Relaxed crystal structures

Ni2FeTl (P4/nmm), relaxed in r2SCAN:
{"group": "P4/nmm", "origin": 1, "cell": {"a": 3.525, "c": 10.078}, "sites": [["Fe", "2c", 0, 0.5, -0.0014], ["Ni", "4f", 0, 0, 0.1716], ["Tl", "2c", 0, 0.5, 0.3826]]}

Ti2FeHg (P4/nmm), relaxed in r2SCAN:
{"group": "P4/nmm", "origin": 1, "cell": {"a": 3.071, "c": 13.833}, "sites": [["Ti", "2c", 0, 0.5, 0.0674], ["Fe", "2c", 0.5, 0, 0.1723], ["Ti", "2c", 0, 0.5, 0.2738], ["Hg", "2c", 0.5, 0, 0.4182]]}

FeNi2Te (Cmcm), relaxed in r2SCAN:
{"group": "Cmcm", "cell": {"a": 4.303, "b": 13.352, "c": 4.252}, "sites": [["Te", "4c", 0, 0.1564, 0.25], ["Fe", "4c", 0, 0.3646, 0.25], ["Ni", "4c", 0, 0.5508, 0.25], ["Ni", "4c", 0, 0.9467, 0.25]]}

Ni2FeSb (P4/nmm), relaxed in r2SCAN:
{"group": "P4/nmm", "origin": 1, "cell": {"a": 3.549, "c": 9.902}, "sites": [["Fe", "2c", 0, 0.5, -0.0045], ["Ni", "4f", 0, 0, 0.1774], ["Sb", "2c", 0, 0.5, 0.3614]]}

FeNi2Te (Cmcm), relaxed in r2SCAN:
{"group": "Cmcm", "cell": {"a": 3.793, "b": 33.969, "c": 3.776}, "sites": [["Fe", "4c", 0, 0.5247, 0.25], ["Fe", "4c", 0, 0.9747, 0.25], ["Ni", "4c", 0, 0.0722, 0.25], ["Ni", "4c", 0, 0.4279, 0.25], ["Te", "4c", 0, 0.622, 0.25], ["Ni", "4c", 0, 0.6968, 0.25], ["Te", "4c", 0, 0.8011, 0.25], ["Ni", "4c", 0, 0.2499, 0.25]]}

FeNi2Te (Amm2), relaxed in r2SCAN:
{"group": "Amm2", "cell": {"a": 7.467, "b": 3.762, "c": 34.668}, "sites": [["Fe", "2a", 0, 0, 0.5249], ["Fe", "2b", 0.5, 0, 0.5247], ["Fe", "4c", 0.2453, 0, 0.4751], ["Fe", "2a", 0, 0, 0.9737], ["Fe", "2b", 0.5, 0, 0.9752], ["Fe", "4c", 0.2473, 0, 0.0253], ["Ni", "2a", 0, 0, 0.0728], ["Ni", "2b", 0.5, 0, 0.0712], ["Ni", "4c", 0.2492, 0, 0.928], ["Ni", "2a", 0, 0, 0.4257], ["Ni", "2b", 0.5, 0, 0.4297], ["Ni", "4c", 0.2493, 0, 0.5719], ["Te", "2a", 0, 0, 0.622], ["Te", "2b", 0.5, 0, 0.6203], ["Te", "4c", 0.2523, 0, 0.3753], ["Ni", "2a", 0, 0, 0.6956], ["Ni", "4c", 0.2431, 0, 0.3002], ["Te", "2a", 0, 0, 0.8006], ["Te", "2b", 0.5, 0, 0.8007], ["Te", "4c", 0.252, 0, 0.2002], ["Ni", "2a", 0, 0, 0.2483], ["Ni", "2b", 0.5, 0, 0.2503], ["Ni", "4c", 0.2536, 0, 0.7495], ["Ni", "2b", 0.5, 0, 0.8776]]}

FeNi2Te (Amm2), relaxed in r2SCAN:
{"group": "Amm2", "cell": {"a": 11.107, "b": 3.742, "c": 35.273}, "sites": [["Fe", "2a", 0, 0, 0.5248], ["Fe", "4c", 0.3207, 0, 0.5219], ["Fe", "2b", 0.5, 0, 0.4748], ["Fe", "4c", 0.1535, 0, 0.472], ["Fe", "2a", 0, 0, 0.9707], ["Fe", "4c", 0.3231, 0, 0.9735], ["Fe", "2b", 0.5, 0, 0.0213], ["Fe", "4c", 0.1517, 0, 0.0246], ["Ni", "2a", 0, 0, 0.075], ["Ni", "4c", 0.3317, 0, 0.0671], ["Ni", "2b", 0.5, 0, 0.9297], ["Ni", "4c", 0.1652, 0, 0.9249], ["Ni", "2a", 0, 0, 0.4214], ["Ni", "4c", 0.3332, 0, 0.4285], ["Ni", "2b", 0.5, 0, 0.5646], ["Ni", "4c", 0.1646, 0, 0.572], ["Te", "2a", 0, 0, 0.6223], ["Te", "4c", 0.3394, 0, 0.616], ["Te", "2b", 0.5, 0, 0.3734], ["Te", "4c", 0.1686, 0, 0.3734], ["Ni", "2a", 0, 0, 0.6947], ["Ni", "2b", 0.5, 0, 0.2969], ["Ni", "4c", 0.1674, 0, 0.2991], ["Te", "2a", 0, 0, 0.8016], ["Te", "4c", 0.3332, 0, 0.8017], ["Te", "2b", 0.5, 0, 0.2022], ["Te", "4c", 0.169, 0, 0.1985], ["Ni", "2a", 0, 0, 0.2481], ["Ni", "4c", 0.3297, 0, 0.2486], ["Ni", "2b", 0.5, 0, 0.7486], ["Ni", "4c", 0.1634, 0, 0.7486], ["Ni", "4c", 0.3303, 0, 0.8769]]}
